Relaxed structures from a DFT study of cyclo[CH(SiH2)CHCHCHCH] adsorbed on Si-terminated MnP-type RhSi(011) (axes b < a < c)

They can include metastable forms and reference structures, such as a clean host or a free molecule. Learned potentials proposed many of the starting structures, and made any amorphous part.

A slab (C5H7Rh48Si49), relaxed in rev-vdW-DF2 with the first 48 atoms held:
109
Lattice="13.2151 0 0 -5.5688 11.9845 0 0 0 22.5" pbc="T T F"
Si 12.645 1.027 6
Si 5.431 1.414 6
Si 7.949 4.023 6
Si 0.735 4.41 6
Si 3.253 7.019 6
Si 9.255 7.406 6
Si -1.443 10.016 6
Si 4.559 10.403 6
Rh 10.353 0.718 6.726
Rh 1.421 2.201 6.726
Rh 5.657 3.714 6.726
Rh 9.94 5.197 6.726
Rh 0.961 6.71 6.726
Rh 5.244 8.194 6.726
Rh -3.735 9.707 6.726
Rh 0.548 11.19 6.726
Rh 3.475 0.243 6.992
Rh 7.711 1.756 6.992
Rh -1.221 3.239 6.992
Rh 3.015 4.752 6.992
Rh 7.298 6.235 6.992
Rh -1.681 7.748 6.992
Rh 2.602 9.231 6.992
Rh 6.838 10.744 6.992
Si 3.701 2.543 7.718
Si 9.702 2.93 7.718
Si -0.995 5.539 7.718
Si 5.006 5.926 7.718
Si 7.524 8.535 7.718
Si 0.31 8.922 7.718
Si 2.828 11.531 7.718
Si -4.386 11.918 7.718
Si 0.161 2.173 8.795
Si 6.162 2.559 8.795
Si 8.68 5.169 8.795
Si 1.466 5.556 8.795
Si 3.984 8.165 8.795
Si -3.23 8.552 8.795
Si -0.712 11.161 8.795
Si 5.289 11.548 8.795
Rh 6.848 0.35 9.521
Rh 11.084 1.863 9.521
Rh 2.152 3.346 9.521
Rh 6.388 4.859 9.521
Rh -2.544 6.343 9.521
Rh 1.692 7.856 9.521
Rh 5.975 9.339 9.521
Rh -3.004 10.852 9.521
Rh 4.215 1.389 9.726
Rh 8.445 2.919 9.722
Rh -0.477 4.388 9.729
Rh 3.75 5.908 9.738
Rh 8.046 7.389 9.733
Rh -0.949 8.915 9.737
Rh 3.36 10.389 9.735
Rh 7.566 11.915 9.728
Si 9.166 0.705 10.477
Si 1.92 1.091 10.475
Si 4.439 3.666 10.535
Si 10.457 4.065 10.482
Si -0.266 6.697 10.489
Si 5.75 7.075 10.474
Si 8.25 9.702 10.475
Si 1.065 10.074 10.486
Si 5.614 0.438 11.649
Si 6.984 3.821 11.599
Si 4.718 9.439 11.648
Si 11.623 0.819 11.706
Si 0.897 3.462 11.664
Si 9.443 6.464 11.67
Si 2.295 6.78 11.662
Si -2.392 9.776 11.66
Rh 3.309 0.183 12.244
Rh 7.654 1.609 12.185
Rh 2.402 9.139 12.24
Rh 6.822 10.572 12.238
Rh -1.404 3.164 12.271
Rh 3.024 4.561 12.272
Rh 7.133 6.172 12.264
Rh -1.684 7.566 12.271
Rh 0.689 1.166 12.489
Rh 9.203 4.161 12.461
Rh 0.316 5.633 12.509
Rh 4.525 7.168 12.491
Rh 8.829 8.64 12.501
Rh -0.175 10.16 12.47
Rh 4.093 11.56 12.499
Rh 5.051 2.639 12.687
Si 2.688 2.343 13.048
Si 5.229 4.984 13.05
Si 6.526 8.348 13.028
Si -4.162 10.951 13.023
Si -1.999 5.318 13.056
Si 0.546 7.948 13.077
Si 9.873 1.967 13.252
Si 1.791 11.344 13.258
Si 7.073 2.294 14.381
H 5.527 2.092 14.629
H 7.377 3.686 14.864
C 3.62 10.961 14.941
H 5.685 11.678 14.885
C 4.618 11.909 14.873
H 3.787 9.883 14.957
C 9.653 1.324 15.072
C 2.262 11.597 15.116
C 8.138 1.102 15.437
H 10.199 1.907 15.828
H 1.609 11.098 15.844
H 7.998 1.296 16.515

A slab (C5H7Rh48Si49), relaxed in rev-vdW-DF2 with the first 48 atoms held:
109
Lattice="13.2151 0 0 -5.5688 11.9845 0 0 0 22.5" pbc="T T F"
Si 12.645 1.027 6
Si 5.431 1.414 6
Si 7.949 4.023 6
Si 0.735 4.41 6
Si 3.253 7.019 6
Si 9.255 7.406 6
Si -1.443 10.016 6
Si 4.559 10.403 6
Rh 10.353 0.718 6.726
Rh 1.421 2.201 6.726
Rh 5.657 3.714 6.726
Rh 9.94 5.197 6.726
Rh 0.961 6.71 6.726
Rh 5.244 8.194 6.726
Rh -3.735 9.707 6.726
Rh 0.548 11.19 6.726
Rh 3.475 0.243 6.992
Rh 7.711 1.756 6.992
Rh -1.221 3.239 6.992
Rh 3.015 4.752 6.992
Rh 7.298 6.235 6.992
Rh -1.681 7.748 6.992
Rh 2.602 9.231 6.992
Rh 6.838 10.744 6.992
Si 3.701 2.543 7.718
Si 9.702 2.93 7.718
Si -0.995 5.539 7.718
Si 5.006 5.926 7.718
Si 7.524 8.535 7.718
Si 0.31 8.922 7.718
Si 2.828 11.531 7.718
Si -4.386 11.918 7.718
Si 0.161 2.173 8.795
Si 6.162 2.559 8.795
Si 8.68 5.169 8.795
Si 1.466 5.556 8.795
Si 3.984 8.165 8.795
Si -3.23 8.552 8.795
Si -0.712 11.161 8.795
Si 5.289 11.548 8.795
Rh 6.848 0.35 9.521
Rh 11.084 1.863 9.521
Rh 2.152 3.346 9.521
Rh 6.388 4.859 9.521
Rh -2.544 6.343 9.521
Rh 1.692 7.856 9.521
Rh 5.975 9.339 9.521
Rh -3.004 10.852 9.521
Rh 4.232 1.401 9.735
Rh 8.439 2.926 9.728
Rh -0.481 4.386 9.726
Rh 3.749 5.915 9.722
Rh 8.042 7.384 9.729
Rh -0.946 8.904 9.738
Rh 3.35 10.385 9.733
Rh 7.57 11.912 9.736
Si 9.123 0.714 10.475
Si 1.938 1.086 10.486
Si 4.47 3.701 10.477
Si 10.44 4.087 10.475
Si -0.257 6.662 10.535
Si 5.761 7.061 10.482
Si 8.253 9.693 10.489
Si 1.054 10.071 10.474
Si 5.591 0.45 11.648
Si 0.918 3.434 11.649
Si 2.288 6.817 11.599
Si 11.696 0.787 11.66
Si 6.927 3.814 11.706
Si 9.417 6.458 11.664
Si 4.746 9.46 11.67
Si -2.401 9.776 11.662
Rh 3.275 0.15 12.239
Rh 7.695 1.584 12.238
Rh -1.387 3.179 12.244
Rh 2.958 4.605 12.185
Rh 7.115 6.16 12.271
Rh -1.672 7.556 12.272
Rh 2.437 9.168 12.264
Rh 6.835 10.561 12.271
Rh 0.697 1.171 12.47
Rh 4.966 2.571 12.499
Rh 9.208 4.162 12.488
Rh 4.507 7.157 12.461
Rh 8.835 8.629 12.509
Rh -0.171 10.163 12.491
Rh 4.133 11.636 12.501
Rh 0.356 5.635 12.687
Si 9.927 1.962 13.023
Si -2.008 5.338 13.048
Si 1.83 11.344 13.029
Si 0.533 7.979 13.05
Si 6.521 8.313 13.056
Si -4.15 10.944 13.077
Si 2.663 2.355 13.257
Si 5.178 4.962 13.252
Si 2.378 5.289 14.381
H 0.832 5.085 14.629
C 4.493 1.97 14.938
H 6.559 2.686 14.883
C 5.492 2.918 14.87
H 2.682 6.68 14.865
H 4.66 0.892 14.954
C 3.135 2.607 15.115
C 4.959 4.318 15.07
C 3.444 4.096 15.436
H 2.483 2.108 15.843
H 5.506 4.9 15.826
H 3.304 4.29 16.514

A slab (C5H7Rh48Si49), relaxed in rev-vdW-DF2 with the first 48 atoms held:
109
Lattice="13.2151 0 0 -5.5688 11.9845 0 0 0 22.5" pbc="T T F"
Si 12.645 1.027 6
Si 5.431 1.414 6
Si 7.949 4.023 6
Si 0.735 4.41 6
Si 3.253 7.019 6
Si 9.255 7.406 6
Si -1.443 10.016 6
Si 4.559 10.403 6
Rh 10.353 0.718 6.726
Rh 1.421 2.201 6.726
Rh 5.657 3.714 6.726
Rh 9.94 5.197 6.726
Rh 0.961 6.71 6.726
Rh 5.244 8.194 6.726
Rh -3.735 9.707 6.726
Rh 0.548 11.19 6.726
Rh 3.475 0.243 6.992
Rh 7.711 1.756 6.992
Rh -1.221 3.239 6.992
Rh 3.015 4.752 6.992
Rh 7.298 6.235 6.992
Rh -1.681 7.748 6.992
Rh 2.602 9.231 6.992
Rh 6.838 10.744 6.992
Si 3.701 2.543 7.718
Si 9.702 2.93 7.718
Si -0.995 5.539 7.718
Si 5.006 5.926 7.718
Si 7.524 8.535 7.718
Si 0.31 8.922 7.718
Si 2.828 11.531 7.718
Si -4.386 11.918 7.718
Si 0.161 2.173 8.795
Si 6.162 2.559 8.795
Si 8.68 5.169 8.795
Si 1.466 5.556 8.795
Si 3.984 8.165 8.795
Si -3.23 8.552 8.795
Si -0.712 11.161 8.795
Si 5.289 11.548 8.795
Rh 6.848 0.35 9.521
Rh 11.084 1.863 9.521
Rh 2.152 3.346 9.521
Rh 6.388 4.859 9.521
Rh -2.544 6.343 9.521
Rh 1.692 7.856 9.521
Rh 5.975 9.339 9.521
Rh -3.004 10.852 9.521
Rh 4.217 1.397 9.722
Rh 8.438 2.918 9.737
Rh -0.473 4.392 9.724
Rh 3.746 5.901 9.724
Rh 8.047 7.393 9.744
Rh -0.951 8.912 9.736
Rh 3.353 10.388 9.734
Rh 7.567 11.915 9.739
Si 9.119 0.712 10.484
Si 1.907 1.117 10.472
Si 4.444 3.673 10.539
Si 10.445 4.085 10.469
Si -0.264 6.697 10.474
Si 5.746 7.073 10.486
Si 8.25 9.703 10.51
Si 1.054 10.066 10.467
Si 5.636 0.488 11.581
Si 11.69 0.759 11.642
Si 0.94 3.417 11.654
Si 6.97 3.768 11.686
Si 9.421 6.459 11.669
Si 2.321 6.771 11.652
Si 4.761 9.439 11.668
Si -2.424 9.774 11.662
Rh 3.345 0.126 12.191
Rh -1.388 3.154 12.227
Rh 3.026 4.568 12.244
Rh 2.434 9.152 12.242
Rh 7.71 1.579 12.292
Rh 7.117 6.138 12.275
Rh -1.676 7.57 12.255
Rh 6.847 10.53 12.272
Rh 0.66 1.102 12.479
Rh 9.226 4.157 12.484
Rh 0.324 5.615 12.486
Rh 4.536 7.157 12.507
Rh 8.853 8.634 12.515
Rh -0.164 10.171 12.502
Rh 4.151 11.619 12.499
Rh 4.978 2.557 12.7
Si 9.94 1.95 13.034
Si -1.984 5.335 13.011
Si 0.546 7.936 13.025
Si 1.856 11.322 12.999
Si 5.203 4.929 13.084
Si 6.542 8.331 13.08
Si 2.623 2.412 13.232
Si -4.078 10.935 13.313
Si 4.249 0.384 14.344
H 5.088 1.78 14.421
H -0.122 2.569 14.84
C 0.618 1.767 14.857
H 12.517 0.023 14.987
C 0.315 0.431 14.976
C 2.095 2.02 15.04
H -0.298 11.503 15.035
C -4.018 11.568 15.156
C 2.684 0.628 15.432
H 2.338 2.816 15.759
H -4.106 10.789 15.925
H 2.943 0.616 16.505
